Relaxed point defects in AgAlTeSe (I212121)

Each is one defect in a periodic cell, named by the atoms that it adds and removes. Nearby atoms may have rearranged, and its site needn't be the most stable one. Unless it was free, the lattice is the bulk crystal's, which may come from another functional.

One interstitial Ag atom (Ag33Al32Se32Te32, charge +1), relaxed in r2SCAN+rVV10:
129
Lattice="-12.1563 0 11.3822 12.1563 0 11.3822 0 12.563 11.3822" pbc="T T T"
Te -1.628 0.007 2.839
Al 3.016 1.545 4.345
Al -3.051 1.582 4.357
Ag -0.025 4.719 4.435
Se 1.511 0.245 5.687
Se -4.563 0.267 5.691
Se -1.532 2.887 5.686
Al -0.009 1.571 7
Te -7.497 0.012 8.538
Te -1.418 0.012 8.535
Te 4.652 0.011 8.533
Te -4.664 3.147 8.531
Te 1.426 3.136 8.508
Te -1.421 6.288 8.536
Al -6.1 4.703 10.036
Al 0.024 4.715 10.023
Al 0.001 11 10.039
Ag -9.137 1.565 10.121
Ag -3.066 1.558 10.117
Ag 3.031 1.58 10.127
Ag 9.109 1.582 10.122
Al 6.073 4.709 10.056
Ag -3.032 7.873 10.112
Ag 3.032 7.857 10.119
Se -1.47 3.357 11.34
Se -7.594 3.383 11.375
Se 4.553 3.398 11.377
Se -4.546 6.02 11.368
Se 1.517 6.026 11.374
Se -1.513 9.684 11.372
Ag -6.097 1.546 12.641
Al -2.977 4.659 12.629
Ag 0.024 7.868 12.629
Ag 0.021 1.566 12.685
Ag 6.078 1.59 12.657
Al 3.041 4.717 12.701
Te 4.445 0.02 14.219
Te -4.425 3.115 14.187
Te -10.549 3.15 14.233
Te 1.62 3.165 14.235
Te 7.693 3.159 14.23
Te -7.784 6.284 14.209
Ag -4.743 6.291 14.221
Te -1.62 6.29 14.21
Te 4.456 6.281 14.22
Te 1.626 9.426 14.222
Te -4.417 9.482 14.276
Al 3.04 7.849 15.739
Al 9.11 7.853 15.741
Al -3.023 1.546 15.773
Al 3.031 1.587 15.754
Ag -6.234 4.545 15.78
Ag -0.006 4.72 15.829
Ag 6.069 4.722 15.823
Al -9.155 7.894 15.777
Al -2.979 7.904 15.812
Ag -6.12 11.034 15.838
Ag 0.006 11.005 15.79
Ag 6.064 10.985 15.816
Se -4.565 0.245 17.067
Se 1.519 0.259 17.069
Se -7.652 2.842 17.113
Se -1.516 2.882 17.072
Se 4.55 2.897 17.077
Se -10.654 6.545 17.069
Se -4.537 6.539 17.082
Se 1.521 6.537 17.07
Se 7.598 6.54 17.073
Se -7.601 9.175 17.072
Se -1.478 9.204 17.11
Se 4.547 9.163 17.072
Ag -9.124 4.743 18.342
Ag 9.118 4.719 18.339
Ag 3.042 10.993 18.338
Al -6.07 1.556 18.4
Al 0.006 1.567 18.399
Al 6.069 1.579 18.393
Ag -3.017 4.692 18.36
Ag 3.04 4.722 18.351
Al 0.026 7.848 18.417
Al -6.096 7.861 18.404
Al 6.076 7.856 18.385
Ag -3.054 11.013 18.358
Te -1.423 0.012 19.918
Te -4.669 3.142 19.908
Te 1.414 3.144 19.914
Te -7.498 6.287 19.917
Te -1.425 6.297 19.919
Te 4.658 6.298 19.921
Te -10.743 9.421 19.907
Te -4.664 9.417 19.912
Te 1.425 9.43 19.928
Te 7.489 9.42 19.915
Al -0.021 4.702 21.427
Al -6.088 10.99 21.431
Al -0.012 10.996 21.438
Al 6.084 11.012 21.417
Ag 3.014 7.829 21.506
Ag -3.053 7.855 21.519
Se 4.506 9.723 22.708
Se -1.526 3.394 22.764
Se -4.569 6.023 22.76
Se 1.493 6.016 22.759
Se -7.595 9.669 22.755
Se -1.523 9.678 22.763
Se -10.647 12.304 22.761
Se -4.569 12.298 22.761
Se 1.503 12.321 22.758
Se 7.583 12.321 22.762
Ag 0.001 1.573 24.026
Al 3.001 4.668 24.038
Ag -6.074 7.854 24.036
Ag -0.008 7.856 24.038
Al 9.137 11.025 24.049
Al -3.046 4.714 24.082
Ag 5.95 8.061 24.068
Al -9.12 10.984 24.067
Al -3.048 10.985 24.085
Al 3.017 11.024 24.093
Te -1.631 6.283 25.602
Te -4.463 9.428 25.61
Te 1.609 9.439 25.606
Te -7.709 12.548 25.602
Te -1.631 12.56 25.603
Ag -0.016 11.002 27.211
Se -1.534 9.171 28.45
Ag -3.037 10.993 29.732
Ag 3.037 11.007 29.733
Al -0.017 7.864 29.775

One Ag vacancy (Ag31Al32Se32Te32, charge -1), relaxed in r2SCAN+rVV10:
127
Lattice="-12.1563 0 11.3822 12.1563 0 11.3822 0 12.563 11.3822" pbc="T T T"
Te -1.505 0.205 2.633
Al -2.994 1.545 4.282
Al 2.994 1.591 4.286
Ag 0.111 4.613 4.296
Se -4.535 0.261 5.649
Se 1.523 0.245 5.664
Se -1.519 2.891 5.656
Al -0.001 1.57 6.965
Te -7.502 0.029 8.542
Te -1.413 0.014 8.52
Te 4.672 0.002 8.531
Te -4.671 3.141 8.522
Te 1.411 3.132 8.514
Te -1.415 6.279 8.525
Al 0.001 4.703 10.042
Al 6.085 4.714 10.036
Ag -3.052 1.571 10.112
Ag 3.04 1.575 10.111
Al -6.099 4.693 10.063
Ag -3.04 7.845 10.128
Ag 3.036 7.843 10.105
Al 0.039 10.998 10.1
Ag -9.217 1.495 10.187
Ag 9.197 1.648 10.189
Se -7.624 3.379 11.362
Se -1.519 3.391 11.374
Se 4.57 3.397 11.371
Se -4.569 6.013 11.379
Se 1.514 6.021 11.373
Se -1.52 9.667 11.375
Ag 6.121 1.573 12.647
Ag -6.109 1.565 12.652
Ag 0.005 1.57 12.655
Al -3.044 4.705 12.699
Al 3.044 4.709 12.689
Ag 0.019 7.864 12.665
Te -10.655 2.927 14.017
Te 4.46 0.008 14.211
Te -4.462 3.135 14.221
Te 1.625 3.15 14.224
Te 7.702 3.173 14.228
Te -7.735 6.242 14.201
Te -1.627 6.277 14.217
Te 4.447 6.279 14.224
Te 1.622 9.448 14.242
Te -4.425 9.456 14.204
Al -3.04 1.569 15.746
Al 3.036 1.567 15.744
Al -9.116 7.832 15.73
Al 9.129 7.845 15.743
Al -3.041 7.867 15.731
Al 3.025 7.855 15.744
Ag -0.112 11.096 15.691
Ag -6.095 4.714 15.81
Ag -0.009 4.712 15.822
Ag 6.072 4.714 15.819
Ag -6.072 10.994 15.802
Ag 6.073 10.989 15.823
Se -7.623 2.874 17.036
Se -10.654 6.515 17.028
Se -1.504 9.183 17.03
Se -4.55 0.253 17.078
Se 1.521 0.257 17.077
Se -1.523 2.877 17.077
Se 4.549 2.88 17.074
Se -4.554 6.54 17.054
Se 1.519 6.533 17.08
Se 7.603 6.54 17.076
Se -7.603 9.16 17.051
Se 4.553 9.154 17.078
Ag -9.122 4.708 18.317
Ag 9.128 4.691 18.33
Ag -3.024 11.002 18.313
Ag 3.04 11.008 18.337
Al -6.09 1.579 18.373
Al -0.001 1.567 18.417
Al 6.092 1.558 18.369
Ag -3.043 4.713 18.351
Ag 3.023 4.697 18.371
Al 6.079 7.847 18.398
Al -6.078 7.852 18.372
Al -0.011 7.859 18.382
Te -4.655 3.119 19.918
Te 1.401 3.139 19.944
Te -7.493 6.279 19.891
Te -1.419 6.289 19.915
Te 4.659 6.285 19.923
Te -10.739 9.42 19.907
Te -4.666 9.436 19.883
Te 1.413 9.424 19.907
Te 7.496 9.418 19.916
Te -1.404 0.004 19.951
Al -6.088 10.992 21.419
Al -0.004 10.999 21.424
Al 6.097 11.002 21.445
Al -0.044 4.7 21.482
Ag -3.051 7.868 21.484
Ag 3.026 7.852 21.516
Se -4.572 6.043 22.746
Se -7.586 9.659 22.746
Se 7.624 12.311 22.745
Se 1.52 6.022 22.758
Se -1.515 9.677 22.756
Se 4.569 9.679 22.761
Se -4.569 12.302 22.754
Se 1.519 12.307 22.755
Se -1.447 3.382 22.886
Se -10.714 12.315 22.887
Al -3.033 4.713 24.047
Ag -0.003 7.839 24.043
Ag -6.076 7.854 24.04
Al -9.124 10.989 24.048
Al 2.968 4.634 24.11
Ag 6.08 7.847 24.06
Al -3.043 10.99 24.072
Al 3.045 10.993 24.078
Al 9.189 11.057 24.111
Te -1.624 6.26 25.616
Te -4.449 9.428 25.613
Te 1.628 9.427 25.603
Te -7.703 12.531 25.609
Te -1.626 12.557 25.602
Ag 0 10.991 27.201
Se -1.52 9.165 28.461
Ag 3.054 10.995 29.735
Al 0.012 7.84 29.763
Ag -3.013 11.005 29.753
